Relaxed crystal structures

CaMgAsF (P4/nmm), relaxed in r2SCAN:
{"group": "P4/nmm", "origin": 2, "cell": {"a": 4.14, "c": 8.779}, "sites": [["Ca", "2c", 0.25, 0.25, 0.3673], ["Mg", "2a", 0.75, 0.25, 0], ["As", "2c", 0.25, 0.25, 0.814], ["F", "2b", 0.75, 0.25, 0.5]]}

As4Se4 (P21/c), relaxed in r2SCAN:
{"group": "P2_1/c", "cell": {"a": 6.941, "b": 14.328, "c": 10.297, "beta": 113.66}, "sites": [["As", "4e", 0.0536, 0.1411, 0.423], ["As", "4e", 0.1411, 0.0132, 0.8802], ["As", "4e", 0.1702, 0.6604, 0.4576], ["As", "4e", 0.3516, 0.6293, 0.1784], ["Se", "4e", 0.1005, 0.2301, 0.2423], ["Se", "4e", 0.1441, 0.5037, 0.8473], ["Se", "4e", 0.4038, 0.0211, 0.7864], ["Se", "4e", 0.447, 0.713, 0.3956]]}
